Relaxed structures from a DFT study of Sn on Mo's site at the 1/2⟨111⟩ screw dislocation in Mo (Im-3m)

They can include metastable forms and reference structures, such as a clean host or a free molecule. Learned potentials proposed many of the starting structures, and made any amorphous part.

The defect in the dipole's cell (Mo692Sn), relaxed in PBEsol with the first 510 atoms held:
693
Lattice="26.8772 -24.396 1.3538 26.8772 24.396 -1.3538 0 0 8.1315" pbc="T T T"
Mo 27.551 21.079 -1.038
Mo 37.763 12.198 -0.619
Mo 14.741 12.197 -0.55
Mo 18.612 9.994 -0.378
Mo 18.611 14.401 -0.379
Mo 33.944 14.419 -0.445
Mo 18.619 5.584 -0.28
Mo 22.465 7.778 -0.258
Mo 30.125 7.75 -0.296
Mo 26.304 9.98 -0.275
Mo 22.466 12.197 -0.3
Mo 30.128 12.197 -0.337
Mo 26.304 14.414 -0.275
Mo 22.464 16.616 -0.258
Mo 30.125 16.645 -0.294
Mo 26.291 5.543 -0.197
Mo 26.291 18.851 -0.195
Mo 30.104 21.093 -0.162
Mo 18.591 1.157 -0.052
Mo 9.552 3.385 -0.087
Mo 22.445 3.35 -0.132
Mo 26.25 1.105 -0.048
Mo 26.25 23.29 -0.046
Mo 9.573 7.785 0.066
Mo 18.54 -3.298 0.217
Mo 14.756 -1.093 0.219
Mo 13.46 5.582 0.335
Mo 13.452 9.99 0.295
Mo 36.489 14.414 0.348
Mo 4.481 -1.073 0.375
Mo 50.574 -1.123 0.409
Mo 14.707 -5.544 0.492
Mo 8.275 1.167 0.533
Mo 17.328 7.789 0.514
Mo 17.321 12.197 0.467
Mo 32.672 12.197 0.495
Mo 32.671 16.646 0.538
Mo 37.745 -9.991 0.606
Mo 4.43 3.369 0.609
Mo 21.183 9.991 0.593
Mo 28.854 9.975 0.601
Mo 25.027 12.197 0.622
Mo 21.183 14.403 0.593
Mo 28.854 14.42 0.602
Mo 10.887 -7.77 0.749
Mo 13.476 1.164 0.683
Mo 17.332 3.379 0.684
Mo 28.844 5.531 0.683
Mo 21.181 5.573 0.682
Mo 25.023 7.767 0.661
Mo 25.022 16.627 0.661
Mo 21.18 18.821 0.681
Mo 28.843 18.864 0.685
Mo 10.882 -3.336 0.824
Mo 24.998 3.333 0.777
Mo 8.274 5.585 0.841
Mo 24.997 21.062 0.779
Mo 24.946 -1.106 0.948
Mo 21.143 1.14 0.86
Mo 7.066 -5.528 0.996
Mo 28.752 -3.35 1.032
Mo 17.288 -1.068 1.019
Mo 24.905 -18.852 1.096
Mo 24.905 -5.544 1.097
Mo 21.092 -3.304 1.065
Mo 12.16 3.405 1.129
Mo 12.16 7.783 1.13
Mo 32.578 -18.811 1.182
Mo 21.071 -16.646 1.194
Mo 28.732 -16.617 1.158
Mo 24.893 -14.415 1.175
Mo 21.069 -12.198 1.237
Mo 28.731 -12.198 1.2
Mo 24.893 -9.98 1.175
Mo 21.071 -7.75 1.196
Mo 28.732 -7.779 1.159
Mo 49.321 -3.351 1.222
Mo 7.031 -1.067 1.238
Mo 32.585 -14.402 1.279
Mo 17.252 -9.977 1.346
Mo 32.585 -9.994 1.279
Mo 17.254 -5.528 1.26
Mo 16.033 9.992 1.327
Mo 35.216 12.198 1.302
Mo 16.033 14.403 1.326
Mo 35.217 16.638 1.335
Mo 36.455 -12.198 1.45
Mo 13.438 -3.337 1.432
Mo 3.176 1.141 1.397
Mo 16.046 5.584 1.418
Mo 31.4 9.973 1.448
Mo 31.4 14.422 1.449
Mo 13.434 -12.198 1.52
Mo 13.433 -7.771 1.506
Mo 19.9 7.787 1.502
Mo 23.747 9.985 1.53
Mo 19.897 12.197 1.456
Mo 27.58 12.197 1.513
Mo 23.747 14.409 1.53
Mo 19.899 16.607 1.502
Mo 31.394 18.871 1.538
Mo 40.328 -9.991 1.648
Mo 10.846 1.166 1.581
Mo 6.988 3.379 1.576
Mo 19.891 3.368 1.649
Mo 23.737 5.558 1.61
Mo 27.576 7.757 1.552
Mo 27.576 16.637 1.553
Mo 23.736 18.836 1.611
Mo 16.045 1.166 1.726
Mo 27.551 3.316 1.671
Mo 27.551 21.079 1.672
Mo 27.5 -23.273 1.845
Mo 9.613 -5.544 1.763
Mo 27.5 -1.123 1.845
Mo 23.697 1.122 1.766
Mo 23.645 -21.079 1.938
Mo 23.645 -3.317 1.94
Mo 19.838 -1.074 1.882
Mo 10.861 5.582 1.923
Mo 27.46 -18.837 2
Mo 27.46 -5.559 2.001
Mo 5.78 -3.297 2.04
Mo 9.564 -1.092 2.039
Mo 23.621 -16.638 2.058
Mo 31.297 -16.608 2.109
Mo 27.449 -14.409 2.081
Mo 23.616 -12.198 2.098
Mo 27.449 -9.986 2.081
Mo 23.62 -7.758 2.059
Mo 31.297 -7.788 2.109
Mo 19.802 -5.525 2.075
Mo 15.989 -3.308 2.129
Mo 37.763 12.198 2.091
Mo 19.796 -14.423 2.162
Mo 31.3 -12.198 2.155
Mo 19.796 -9.974 2.163
Mo 1.927 -1.089 2.201
Mo 14.747 7.785 2.193
Mo 14.741 12.197 2.161
Mo 35.164 -14.403 2.285
Mo 15.981 -12.198 2.309
Mo 35.163 -9.993 2.284
Mo 15.98 -7.759 2.277
Mo 51.823 1.105 2.303
Mo 5.729 1.157 2.31
Mo 14.768 3.384 2.347
Mo 18.612 9.994 2.332
Mo 18.611 14.401 2.332
Mo 33.944 14.419 2.266
Mo 18.619 5.584 2.431
Mo 30.125 7.75 2.415
Mo 26.304 9.98 2.436
Mo 22.466 12.197 2.411
Mo 30.128 12.197 2.373
Mo 26.304 14.414 2.436
Mo 30.125 16.645 2.417
Mo 39.037 -12.198 2.483
Mo 12.16 -9.986 2.483
Mo 12.16 -5.555 2.483
Mo 12.159 -1.109 2.486
Mo 26.291 5.543 2.514
Mo 22.465 7.778 2.452
Mo 22.464 16.616 2.452
Mo 26.291 18.851 2.515
Mo 30.104 21.093 2.549
Mo 9.552 3.385 2.624
Mo 22.445 3.35 2.579
Mo 26.25 1.105 2.663
Mo 18.591 1.157 2.659
Mo 26.25 23.29 2.665
Mo 26.199 -21.062 2.832
Mo 8.331 -3.307 2.838
Mo 26.198 -3.333 2.834
Mo 22.392 -1.089 2.766
Mo 9.573 7.785 2.777
Mo 22.353 -18.865 2.926
Mo 30.016 -18.822 2.929
Mo 26.174 -16.628 2.949
Mo 26.174 -7.768 2.95
Mo 30.016 -5.574 2.929
Mo 22.352 -5.531 2.928
Mo 18.54 -3.298 2.928
Mo 14.756 -1.093 2.93
Mo 22.342 -14.42 3.009
Mo 30.013 -14.404 3.018
Mo 26.17 -12.198 2.989
Mo 22.342 -9.975 3.01
Mo 30.013 -9.992 3.018
Mo 13.46 5.582 3.046
Mo 13.452 9.99 3.005
Mo 33.869 -16.606 3.099
Mo 18.525 -12.198 3.116
Mo 33.875 -12.198 3.144
Mo 18.525 -7.75 3.074
Mo 4.481 -1.073 3.086
Mo 50.574 -1.123 3.12
Mo 36.489 14.414 3.059
Mo 14.707 -5.544 3.203
Mo 8.275 1.167 3.243
Mo 17.328 7.789 3.224
Mo 17.321 12.197 3.178
Mo 32.672 12.197 3.205
Mo 32.671 16.646 3.249
Mo 37.745 -14.406 3.317
Mo 14.708 -9.982 3.263
Mo 37.745 -9.991 3.316
Mo 4.43 3.369 3.32
Mo 21.183 9.991 3.303
Mo 28.854 9.975 3.312
Mo 25.027 12.197 3.332
Mo 21.183 14.403 3.303
Mo 28.854 14.42 3.313
Mo 13.476 1.164 3.394
Mo 17.332 3.379 3.394
Mo 28.844 5.531 3.393
Mo 21.181 5.573 3.393
Mo 25.023 7.767 3.371
Mo 25.022 16.627 3.372
Mo 21.18 18.821 3.392
Mo 28.844 18.864 3.396
Mo 10.887 -7.77 3.459
Mo 10.882 -3.336 3.535
Mo 24.998 3.333 3.488
Mo 24.997 21.062 3.489
Mo 21.143 1.14 3.571
Mo 8.274 5.585 3.552
Mo 28.753 -21.045 3.743
Mo 7.066 -5.528 3.707
Mo 28.752 -3.35 3.743
Mo 17.288 -1.068 3.73
Mo 24.946 -1.106 3.658
Mo 24.905 -18.852 3.806
Mo 24.905 -5.544 3.808
Mo 21.092 -3.304 3.775
Mo 12.16 3.405 3.839
Mo 12.16 7.783 3.84
Mo 32.578 -18.811 3.893
Mo 21.071 -16.646 3.905
Mo 28.732 -16.617 3.869
Mo 24.893 -14.415 3.885
Mo 21.069 -12.198 3.948
Mo 28.731 -12.198 3.911
Mo 24.893 -9.98 3.886
Mo 21.071 -7.75 3.906
Mo 28.732 -7.779 3.869
Mo 49.321 -3.351 3.932
Mo 7.031 -1.067 3.949
Mo 32.585 -14.402 3.989
Mo 32.585 -9.994 3.989
Mo 17.254 -5.528 3.97
Mo 16.033 9.992 4.037
Mo 35.216 12.198 4.013
Mo 16.033 14.403 4.036
Mo 35.217 16.638 4.045
Mo 17.253 -9.977 4.056
Mo 13.438 -3.337 4.143
Mo 3.176 1.141 4.108
Mo 16.046 5.584 4.129
Mo 13.434 -12.198 4.23
Mo 36.455 -12.198 4.161
Mo 13.433 -7.771 4.217
Mo 19.9 7.787 4.213
Mo 23.747 9.985 4.24
Mo 31.4 9.973 4.158
Mo 19.897 12.197 4.166
Mo 27.58 12.197 4.223
Mo 23.747 14.409 4.24
Mo 31.4 14.422 4.159
Mo 19.899 16.607 4.212
Mo 31.394 18.871 4.248
Mo 10.846 1.166 4.292
Mo 6.988 3.379 4.286
Mo 23.737 5.558 4.321
Mo 27.576 7.757 4.262
Mo 27.576 16.637 4.264
Mo 23.736 18.836 4.321
Mo 40.328 -9.991 4.359
Mo 16.045 1.166 4.437
Mo 27.551 3.316 4.381
Mo 19.891 3.368 4.359
Mo 27.551 21.079 4.383
Mo 9.613 -5.544 4.473
Mo 23.697 1.122 4.476
Mo 27.5 -23.273 4.556
Mo 23.645 -21.079 4.649
Mo 19.838 -1.074 4.593
Mo 27.5 -1.123 4.556
Mo 10.861 5.582 4.634
Mo 27.46 -18.837 4.71
Mo 27.46 -5.559 4.711
Mo 23.645 -3.317 4.651
Mo 9.564 -1.092 4.749
Mo 23.621 -16.638 4.768
Mo 31.297 -16.608 4.82
Mo 27.449 -14.409 4.792
Mo 23.616 -12.198 4.809
Mo 27.449 -9.986 4.792
Mo 23.62 -7.758 4.77
Mo 31.297 -7.788 4.819
Mo 19.802 -5.525 4.785
Mo 5.78 -3.298 4.751
Mo 15.989 -3.308 4.839
Mo 37.763 12.198 4.802
Mo 19.796 -14.423 4.873
Mo 31.3 -12.198 4.865
Mo 19.796 -9.974 4.874
Mo 1.927 -1.089 4.911
Mo 14.747 7.785 4.903
Mo 14.741 12.197 4.871
Mo 35.164 -14.403 4.996
Mo 15.981 -12.198 5.019
Mo 35.163 -9.993 4.995
Mo 15.98 -7.759 4.987
Mo 51.823 1.105 5.013
Mo 5.729 1.157 5.021
Mo 18.612 9.994 5.043
Mo 18.611 14.401 5.042
Mo 33.944 14.419 4.976
Mo 14.768 3.384 5.058
Mo 18.619 5.584 5.141
Mo 30.125 7.75 5.125
Mo 26.304 9.98 5.146
Mo 22.466 12.197 5.121
Mo 30.128 12.197 5.084
Mo 26.304 14.414 5.146
Mo 30.125 16.645 5.127
Mo 39.037 -12.198 5.193
Mo 12.16 -9.986 5.193
Mo 12.16 -5.555 5.193
Mo 12.159 -1.109 5.196
Mo 26.291 5.543 5.224
Mo 22.465 7.778 5.163
Mo 22.464 16.616 5.163
Mo 26.291 18.851 5.226
Mo 9.552 3.385 5.334
Mo 22.445 3.35 5.289
Mo 30.104 21.093 5.259
Mo 26.25 1.105 5.373
Mo 18.591 1.157 5.369
Mo 26.25 23.29 5.375
Mo 26.199 -21.062 5.543
Mo 8.331 -3.307 5.549
Mo 26.198 -3.333 5.544
Mo 22.392 -1.089 5.476
Mo 9.573 7.785 5.487
Mo 22.353 -18.865 5.636
Mo 30.016 -18.822 5.64
Mo 30.016 -5.574 5.639
Mo 22.352 -5.531 5.639
Mo 18.54 -3.298 5.638
Mo 14.756 -1.093 5.64
Mo 26.174 -16.628 5.66
Mo 22.342 -14.42 5.719
Mo 30.013 -14.404 5.729
Mo 26.17 -12.198 5.7
Mo 22.342 -9.975 5.72
Mo 30.013 -9.992 5.729
Mo 26.174 -7.768 5.661
Mo 13.452 9.99 5.716
Mo 33.869 -16.606 5.809
Mo 18.525 -12.198 5.827
Mo 18.525 -7.75 5.785
Mo 4.481 -1.073 5.796
Mo 50.574 -1.123 5.83
Mo 13.46 5.582 5.756
Mo 36.489 14.414 5.769
Mo 33.875 -12.198 5.854
Mo 14.707 -5.544 5.913
Mo 17.328 7.789 5.935
Mo 17.321 12.197 5.888
Mo 32.672 12.197 5.916
Mo 37.745 -14.406 6.027
Mo 14.708 -9.982 5.973
Mo 37.745 -9.991 6.027
Mo 8.275 1.167 5.954
Mo 4.43 3.369 6.03
Mo 21.183 9.991 6.014
Mo 28.854 9.975 6.022
Mo 25.027 12.197 6.043
Mo 21.183 14.403 6.014
Mo 28.854 14.42 6.024
Mo 32.671 16.646 5.96
Mo 13.476 1.164 6.105
Mo 17.332 3.379 6.105
Mo 28.844 5.531 6.104
Mo 21.181 5.573 6.103
Mo 25.023 7.767 6.082
Mo 25.022 16.627 6.083
Mo 21.18 18.821 6.103
Mo 28.844 18.864 6.107
Mo 10.887 -7.77 6.17
Mo 10.882 -3.336 6.245
Mo 24.998 3.333 6.198
Mo 24.997 21.062 6.2
Mo 21.143 1.14 6.281
Mo 8.274 5.585 6.262
Mo 7.066 -5.528 6.417
Mo 17.288 -1.068 6.44
Mo 24.946 -1.106 6.369
Mo 28.753 -21.045 6.454
Mo 24.905 -18.852 6.517
Mo 24.905 -5.544 6.518
Mo 28.752 -3.35 6.453
Mo 21.092 -3.304 6.486
Mo 32.578 -18.811 6.603
Mo 21.071 -16.646 6.615
Mo 28.732 -16.617 6.579
Mo 24.893 -14.415 6.596
Mo 28.731 -12.198 6.621
Mo 24.893 -9.98 6.596
Mo 21.071 -7.75 6.617
Mo 28.732 -7.779 6.58
Mo 49.321 -3.351 6.643
Mo 12.16 3.405 6.55
Mo 12.16 7.783 6.551
Mo 32.585 -14.402 6.7
Mo 21.069 -12.198 6.658
Mo 32.585 -9.994 6.7
Mo 17.254 -5.528 6.681
Mo 7.031 -1.067 6.659
Mo 16.033 9.992 6.748
Mo 35.216 12.198 6.724
Mo 16.033 14.403 6.747
Mo 17.253 -9.977 6.767
Mo 3.176 1.141 6.819
Mo 16.046 5.584 6.839
Mo 35.217 16.638 6.756
Mo 13.434 -12.198 6.941
Mo 36.455 -12.198 6.871
Mo 13.433 -7.771 6.927
Mo 13.438 -3.337 6.854
Mo 19.9 7.787 6.924
Mo 31.4 9.973 6.869
Mo 19.897 12.197 6.877
Mo 27.58 12.197 6.934
Mo 31.4 14.422 6.87
Mo 19.899 16.607 6.923
Mo 10.846 1.166 7.003
Mo 6.988 3.379 6.997
Mo 23.737 5.558 7.032
Mo 27.576 7.757 6.973
Mo 23.747 9.985 6.951
Mo 23.747 14.409 6.951
Mo 27.576 16.637 6.974
Mo 23.736 18.836 7.032
Mo 31.394 18.871 6.959
Mo 40.328 -9.991 7.069
Mo 16.045 1.166 7.148
Mo 27.551 3.316 7.092
Mo 19.891 3.368 7.07
Mo 9.613 -5.544 7.184
Mo 23.697 1.122 7.187
Mo 27.5 -23.273 7.266
Mo 19.838 -1.074 7.304
Mo 27.5 -1.123 7.266
Mo 10.861 5.582 7.345
Mo 23.645 -21.079 7.359
Mo 27.46 -18.837 7.421
Mo 27.46 -5.559 7.421
Mo 23.645 -3.317 7.361
Mo 23.621 -16.638 7.479
Mo 31.297 -16.608 7.53
Mo 27.449 -14.409 7.502
Mo 23.616 -12.198 7.519
Mo 27.449 -9.986 7.502
Mo 23.62 -7.758 7.48
Mo 31.297 -7.788 7.529
Mo 19.802 -5.525 7.496
Mo 5.78 -3.297 7.462
Mo 15.989 -3.308 7.55
Mo 9.564 -1.092 7.46
Mo 19.796 -14.423 7.583
Mo 31.3 -12.198 7.575
Mo 19.796 -9.974 7.584
Mo 1.927 -1.089 7.622
Mo 14.747 7.785 7.614
Mo 35.164 -14.403 7.705
Mo 15.981 -12.198 7.729
Mo 35.163 -9.993 7.705
Mo 15.98 -7.759 7.698
Mo 51.823 1.105 7.724
Mo 5.729 1.157 7.732
Mo 14.768 3.384 7.769
Mo 39.037 -12.198 7.903
Mo 12.16 -9.986 7.904
Mo 12.16 -5.555 7.904
Mo 12.159 -1.109 7.907
Mo 22.392 -1.089 8.187
Mo 26.199 -21.062 8.253
Mo 22.353 -18.865 8.346
Mo 30.016 -5.574 8.349
Mo 22.352 -5.531 8.349
Mo 8.33 -3.307 8.26
Mo 26.198 -3.333 8.254
Mo 30.016 -18.822 8.35
Mo 26.174 -16.628 8.37
Mo 22.342 -14.42 8.429
Mo 30.013 -14.404 8.439
Mo 26.17 -12.198 8.41
Mo 22.342 -9.975 8.43
Mo 30.013 -9.992 8.439
Mo 26.174 -7.768 8.371
Mo 33.869 -16.606 8.519
Mo 18.525 -12.198 8.537
Mo 18.525 -7.75 8.495
Mo 33.875 -12.198 8.564
Mo 37.745 -14.406 8.737
Mo 14.708 -9.982 8.684
Mo 28.753 -21.045 9.164
Mo 33.945 9.976 -0.443
Mo 30.099 3.305 -0.16
Mo 44.136 5.53 -0.106
Mo 40.372 3.346 0.026
Mo 40.31 7.767 0.15
Mo 33.86 -3.382 0.221
Mo 37.699 -1.157 0.193
Mo 46.77 -3.372 0.288
Mo 42.941 -1.174 0.349
Mo 36.489 5.541 0.415
Mo 36.49 9.98 0.35
Mo 46.725 1.072 0.518
Mo 32.672 7.751 0.54
Mo 37.737 -5.581 0.566
Mo 36.356 1.099 0.723
Mo 32.643 3.298 0.693
Mo 42.903 3.315 0.745
Mo 46.683 5.526 0.714
Mo 41.622 -7.785 0.833
Mo 28.798 1.088 0.849
Mo 42.855 7.755 0.916
Mo 41.649 -3.378 0.993
Mo 32.596 -1.161 0.961
Mo 45.496 -5.587 1.071
Sn 39.036 1.111 1.127
Mo 39.036 5.555 1.128
Mo 39.037 9.985 1.128
Mo 32.578 -5.586 1.181
Mo 17.253 -14.418 1.343
Mo 36.425 -3.378 1.258
Mo 45.477 -1.161 1.292
Mo 35.219 7.756 1.34
Mo 36.451 -7.785 1.419
Mo 49.276 1.088 1.406
Mo 41.717 1.098 1.528
Mo 35.171 3.316 1.508
Mo 31.391 5.526 1.541
Mo 45.431 3.298 1.561
Mo 40.337 -5.581 1.687
Mo 31.349 1.073 1.736
Mo 41.584 5.541 1.841
Mo 44.203 -7.791 1.865
Mo 35.133 -1.173 1.904
Mo 41.584 9.98 1.907
Mo 31.303 -3.371 1.966
Mo 44.214 -3.382 2.032
Mo 40.373 -1.157 2.059
Mo 37.764 7.767 2.107
Mo 35.152 -5.583 2.196
Mo 48.026 -1.144 2.21
Mo 37.702 3.346 2.228
Mo 33.944 9.978 2.267
Mo 44.189 1.066 2.357
Mo 47.975 3.304 2.414
Mo 33.938 5.53 2.362
Mo 39.037 -7.782 2.482
Mo 39.042 -3.404 2.487
Mo 33.878 1.063 2.613
Mo 30.099 3.304 2.551
Mo 44.133 5.528 2.605
Mo 42.923 -5.586 2.768
Mo 30.049 -1.143 2.755
Mo 40.306 3.314 2.759
Mo 33.861 -3.382 2.928
Mo 37.708 -1.163 2.932
Mo 40.309 7.766 2.859
Mo 46.769 -3.371 2.999
Mo 18.525 -16.646 3.069
Mo 33.87 -7.79 3.098
Mo 42.93 -1.174 3.065
Mo 36.482 5.55 3.131
Mo 36.489 9.982 3.061
Mo 46.73 1.072 3.231
Mo 37.737 -5.577 3.273
Mo 32.672 7.751 3.251
Mo 36.394 1.079 3.45
Mo 32.645 3.299 3.407
Mo 46.682 5.525 3.424
Mo 41.623 -7.785 3.544
Mo 42.876 3.309 3.463
Mo 28.8 1.088 3.559
Mo 42.855 7.757 3.628
Mo 41.65 -3.386 3.696
Mo 32.595 -1.159 3.674
Mo 45.495 -5.587 3.782
Mo 39.034 5.554 3.84
Mo 39.037 9.984 3.84
Mo 32.578 -5.586 3.892
Mo 38.978 1.116 3.928
Mo 36.431 -3.376 3.971
Mo 45.476 -1.16 3.999
Mo 17.252 -14.42 4.053
Mo 36.45 -7.785 4.13
Mo 49.272 1.088 4.116
Mo 35.216 7.762 4.053
Mo 41.638 1.084 4.248
Mo 35.191 3.306 4.219
Mo 45.422 3.294 4.268
Mo 31.392 5.526 4.252
Mo 40.337 -5.582 4.399
Mo 31.347 1.072 4.449
Mo 41.581 5.534 4.539
Mo 44.204 -7.791 4.576
Mo 35.135 -1.178 4.617
Mo 41.584 9.983 4.615
Mo 31.306 -3.369 4.676
Mo 44.21 -3.384 4.743
Mo 40.364 -1.17 4.74
Mo 37.763 7.767 4.816
Mo 35.151 -5.587 4.904
Mo 48.027 -1.145 4.921
Mo 37.741 3.344 4.915
Mo 33.945 9.976 4.978
Mo 44.175 1.063 5.064
Mo 47.975 3.305 5.125
Mo 33.941 5.529 5.072
Mo 39.037 -7.783 5.192
Mo 39.037 -3.406 5.192
Mo 33.899 1.064 5.321
Mo 30.099 3.306 5.26
Mo 44.132 5.529 5.315
Mo 42.923 -5.587 5.48
Mo 30.047 -1.144 5.464
Mo 40.334 3.343 5.47
Mo 33.863 -3.384 5.641
Mo 37.709 -1.169 5.643
Mo 40.311 7.766 5.572
Mo 46.768 -3.37 5.709
Mo 18.527 -16.645 5.778
Mo 33.869 -7.791 5.808
Mo 42.94 -1.179 5.767
Mo 36.492 5.534 5.848
Mo 36.491 9.983 5.773
Mo 46.727 1.071 5.936
Mo 37.736 -5.581 5.985
Mo 32.67 7.751 5.963
Mo 36.436 1.085 6.136
Mo 32.651 3.295 6.118
Mo 46.683 5.526 6.134
Mo 42.883 3.306 6.167
Mo 41.623 -7.785 6.254
Mo 28.802 1.088 6.271
Mo 42.857 7.761 6.335
Mo 41.643 -3.377 6.412
Mo 32.598 -1.159 6.385
Mo 45.495 -5.587 6.492
Mo 39.096 1.117 6.457
Mo 39.04 5.554 6.547
Mo 39.038 9.984 6.549
Mo 32.578 -5.586 6.602
Mo 36.424 -3.386 6.686
Mo 45.479 -1.16 6.711
Mo 17.252 -14.421 6.764
Mo 36.451 -7.785 6.84
Mo 49.274 1.088 6.827
Mo 35.218 7.757 6.76
Mo 41.68 1.078 6.934
Mo 35.198 3.31 6.922
Mo 45.429 3.298 6.978
Mo 31.392 5.525 6.962
Mo 40.336 -5.577 7.111
Mo 31.344 1.073 7.154
Mo 44.204 -7.791 7.286
Mo 35.144 -1.173 7.319
Mo 41.592 5.549 7.256
Mo 41.585 9.982 7.328
Mo 31.304 -3.371 7.385
Mo 44.212 -3.382 7.455
Mo 40.365 -1.164 7.451
Mo 37.764 7.767 7.529
Mo 35.15 -5.585 7.616
Mo 48.025 -1.143 7.631
Mo 37.768 3.314 7.627
Mo 44.196 1.063 7.772
Mo 47.975 3.304 7.835
Mo 33.94 5.529 7.782
Mo 39.037 -7.782 7.902
Mo 39.032 -3.404 7.897
Mo 33.884 1.066 8.028
Mo 42.922 -5.584 8.188
Mo 30.048 -1.143 8.176
Mo 18.525 -16.645 8.49
Mo 33.87 -7.79 8.519
